Relaxed crystal structures

Cd2AuAlS4 (I-42m), relaxed in r2SCAN:
{"group": "I-42m", "cell": {"a": 5.756, "c": 11.121}, "sites": [["Au", "2a", 0, 0, 0], ["Al", "2b", 0, 0, 0.5], ["Cd", "4d", 0, 0.5, 0.25], ["S", "8i", 0.2295, 0.2295, 0.3852]]}

HgCdZn2S4 (I-42m), relaxed in r2SCAN:
{"group": "I-42m", "cell": {"a": 5.595, "c": 11.465}, "sites": [["Cd", "2a", 0, 0, 0], ["Hg", "2b", 0, 0, 0.5], ["Zn", "4d", 0, 0.5, 0.25], ["S", "8i", 0.2519, 0.2519, 0.361]]}

NaCd2InS4 (I-42m), relaxed in r2SCAN:
{"group": "I-42m", "cell": {"a": 6.069, "c": 11.294}, "sites": [["Na", "2a", 0, 0, 0], ["In", "2b", 0, 0, 0.5], ["Cd", "4d", 0, 0.5, 0.25], ["S", "8i", 0.2338, 0.2338, 0.3725]]}
